Relaxed structures: P63mc PbI2(0001) [4H polytype] on P4/mmm K2PdCl4(100)

6 cells of PbI2(0001) on 4 of K2PdCl4(100), with [1-100] along [001]; the film is strained by +2.2% and +1.4% in the plane and −2.0% along its normal. The learned potential PET-MAD placed the film on the substrate, for up to three pairs of terminations. DFT then relaxed up to 6 Å on each side of the interface, with the rest of the substrate held and the rest of the film rigid, and the same atoms of each slab alone.

The interface (48 Cl, 48 I, 24 K, 24 Pb and 12 Pd atoms), relaxed in r2SCAN+rVV10:
156
Lattice="-8.0222 0 0 0 -14.0085 0 0 0 60.48" pbc="T T F"
K -2.008 -7.004 6.615
K -2.008 0 6.615
Cl -0.001 -12.352 8.102
Cl -4.009 -12.348 8.104
Cl -4.018 -8.657 8.1
Cl -0.008 -8.661 8.101
Cl -4.009 -5.344 8.104
Cl -0.001 -5.348 8.102
Cl -4.018 -1.653 8.1
Cl -0.008 -1.656 8.101
Pd -4.025 -14.006 9.729
K -6.017 -10.504 9.718
Pd -8.006 -7.004 9.729
Pd -4.025 -7.002 9.729
K -6.017 -3.5 9.718
Pd -8.006 0.001 9.729
K -2.009 -10.503 9.799
K -2.009 -3.498 9.799
Cl -8.007 -12.372 11.374
Cl -4.025 -12.37 11.375
Cl -8.008 -8.642 11.375
Cl -4.026 -8.64 11.374
Cl -8.007 -5.367 11.374
Cl -4.025 -5.366 11.375
Cl -8.008 -1.637 11.375
Cl -4.026 -1.636 11.374
K -6.017 -7.004 13.226
K -2.006 -7.004 13.226
K -6.017 0 13.226
K -2.006 0 13.226
Cl -4.011 -12.371 15.091
Cl 0 -12.371 15.091
Cl -4.011 -8.641 15.091
Cl 0 -8.641 15.091
Cl -4.011 -5.367 15.091
Cl 0 -5.367 15.091
Cl -4.011 -1.637 15.091
Cl 0 -1.637 15.091
K -6.017 -10.506 16.728
K -2.006 -10.506 16.728
Pd -4.011 -7.004 16.728
Pd 0 -7.004 16.728
K -6.017 -3.502 16.728
K -2.006 -3.502 16.728
Pd -4.011 0 16.728
Pd 0 0 16.728
Cl -4.011 -12.371 18.365
Cl 0 -12.371 18.365
Cl -4.011 -8.641 18.365
Cl 0 -8.641 18.365
Cl -4.011 -5.367 18.365
Cl 0 -5.367 18.365
Cl -4.011 -1.637 18.365
Cl 0 -1.637 18.365
K -6.017 -7.004 20.231
K -2.006 -7.004 20.231
K -6.017 0 20.231
K -2.006 0 20.231
Cl -4.008 -12.37 22.079
Cl -0.009 -12.379 22.126
Cl -4.011 -8.628 22.121
Cl -0.009 -8.64 22.081
Cl -4.003 -5.375 22.119
Cl -0.003 -5.368 22.075
Cl -4.004 -1.633 22.081
Cl -0.003 -1.623 22.12
Pd -3.945 -14.004 23.719
K -6.022 -10.506 23.715
K -2.009 -10.501 23.713
Pd -0.068 -7 23.716
K -6.012 -3.498 23.711
K -2.004 -3.496 23.703
Pd -3.994 -7.001 23.77
Pd -0.016 0.001 23.774
Cl -3.913 -12.341 25.338
Cl -0.109 -8.657 25.345
Cl -0.102 -5.333 25.331
Cl -3.9 -1.656 25.344
Cl -0.008 -12.351 25.406
Cl -4.01 -8.662 25.395
Cl -3.996 -5.34 25.398
Cl 0 -1.663 25.395
K -6.116 -6.991 26.713
K -5.914 -0.004 26.73
I -7.986 -9.678 29.33
I -4.04 -2.675 29.327
I -4.025 -12.041 29.351
I -3.949 -7.371 29.409
I -7.995 -5.039 29.354
I -0.069 -0.366 29.424
Pb -6.703 -12.01 31.193
Pb -2.641 -9.723 31.193
Pb -6.676 -7.37 31.228
Pb -2.674 -4.993 31.185
Pb -6.693 -2.707 31.194
Pb -2.757 -0.365 31.223
I -1.36 -12.042 33.043
I -5.331 -9.709 33.035
I -1.358 -7.357 33.018
I -5.336 -5.022 33.039
I -1.364 -2.688 33.038
I -5.407 -0.354 33.05
I -4.04 -12.032 36.32
I -0.029 -9.697 36.32
I -4.04 -7.362 36.32
I -0.029 -5.028 36.32
I -4.04 -2.693 36.32
I -0.029 -0.358 36.32
Pb -1.359 -12.031 38.16
Pb -5.37 -9.696 38.16
Pb -1.359 -7.361 38.16
Pb -5.37 -5.027 38.16
Pb -1.359 -2.692 38.16
Pb -5.37 -0.357 38.16
I -6.703 -12.03 39.991
I -2.692 -9.696 39.991
I -6.703 -7.361 39.991
I -2.692 -5.026 39.991
I -6.703 -2.692 39.991
I -2.692 -0.357 39.991
I -4.024 -12.032 43.24
I -0.013 -9.697 43.24
I -4.024 -7.362 43.24
I -0.013 -5.027 43.24
I -4.024 -2.693 43.24
I -0.013 -0.358 43.24
Pb -6.709 -12.03 45.076
Pb -2.698 -9.695 45.076
Pb -6.709 -7.361 45.076
Pb -2.698 -5.026 45.076
Pb -6.709 -2.691 45.076
Pb -2.698 -0.356 45.076
I -1.368 -12.031 46.909
I -5.379 -9.697 46.909
I -1.368 -7.362 46.909
I -5.379 -5.027 46.909
I -1.368 -2.692 46.909
I -5.379 -0.357 46.909
I -4.057 -12.035 50.18
I -0.046 -9.701 50.18
I -4.057 -7.366 50.18
I -0.046 -5.031 50.18
I -4.057 -2.696 50.18
I -0.046 -0.362 50.18
Pb -1.374 -12.036 52.01
Pb -5.385 -9.702 52.01
Pb -1.374 -7.367 52.01
Pb -5.385 -5.032 52.01
Pb -1.374 -2.697 52.01
Pb -5.385 -0.363 52.01
I -6.716 -12.037 53.85
I -2.705 -9.703 53.85
I -6.716 -7.368 53.85
I -2.705 -5.033 53.85
I -6.716 -2.698 53.85
I -2.705 -0.364 53.85

The strained slab of P63mc PbI2(0001) [4H polytype] alone (48 I and 24 Pb atoms), relaxed in r2SCAN+rVV10:
72
Lattice="-8.0222 0 0 0 -14.0085 0 0 0 38.4" pbc="T T F"
I -4.004 -12.027 6.955
I -8.016 -9.694 6.956
I -4.009 -7.357 6.958
I -8.017 -5.023 6.955
I -4.005 -2.689 6.954
I -8.014 -0.355 6.957
Pb -6.685 -12.028 8.797
Pb -2.675 -9.693 8.797
Pb -6.688 -7.357 8.797
Pb -2.675 -5.022 8.796
Pb -6.686 -2.688 8.796
Pb -2.674 -0.353 8.795
I -1.347 -12.028 10.629
I -5.358 -9.691 10.629
I -1.349 -7.356 10.632
I -5.358 -5.023 10.629
I -1.346 -2.687 10.629
I -5.357 -0.353 10.629
I -4.032 -12.027 13.916
I -0.021 -9.692 13.916
I -4.032 -7.357 13.916
I -0.021 -5.023 13.916
I -4.032 -2.688 13.916
I -0.021 -0.353 13.916
Pb -1.351 -12.026 15.756
Pb -5.363 -9.691 15.756
Pb -1.351 -7.356 15.756
Pb -5.363 -5.022 15.756
Pb -1.351 -2.687 15.756
Pb -5.363 -0.352 15.756
I -6.695 -12.026 17.587
I -2.684 -9.691 17.587
I -6.695 -7.356 17.587
I -2.684 -5.021 17.587
I -6.695 -2.687 17.587
I -2.684 -0.352 17.587
I -4.017 -12.027 20.836
I -0.005 -9.692 20.836
I -4.017 -7.357 20.836
I -0.005 -5.023 20.836
I -4.017 -2.688 20.836
I -0.005 -0.353 20.836
Pb -6.701 -12.025 22.672
Pb -2.69 -9.691 22.672
Pb -6.701 -7.356 22.672
Pb -2.69 -5.021 22.672
Pb -6.701 -2.686 22.672
Pb -2.69 -0.352 22.672
I -1.36 -12.026 24.505
I -5.371 -9.692 24.505
I -1.36 -7.357 24.505
I -5.371 -5.022 24.505
I -1.36 -2.687 24.505
I -5.371 -0.352 24.505
I -4.049 -12.03 27.776
I -0.038 -9.696 27.776
I -4.049 -7.361 27.776
I -0.038 -5.026 27.776
I -4.049 -2.692 27.776
I -0.038 -0.357 27.776
Pb -1.366 -12.031 29.606
Pb -5.377 -9.697 29.606
Pb -1.366 -7.362 29.606
Pb -5.377 -5.027 29.606
Pb -1.366 -2.692 29.606
Pb -5.377 -0.358 29.606
I -6.708 -12.033 31.446
I -2.697 -9.698 31.446
I -6.708 -7.363 31.446
I -2.697 -5.028 31.446
I -6.708 -2.693 31.446
I -2.697 -0.359 31.446
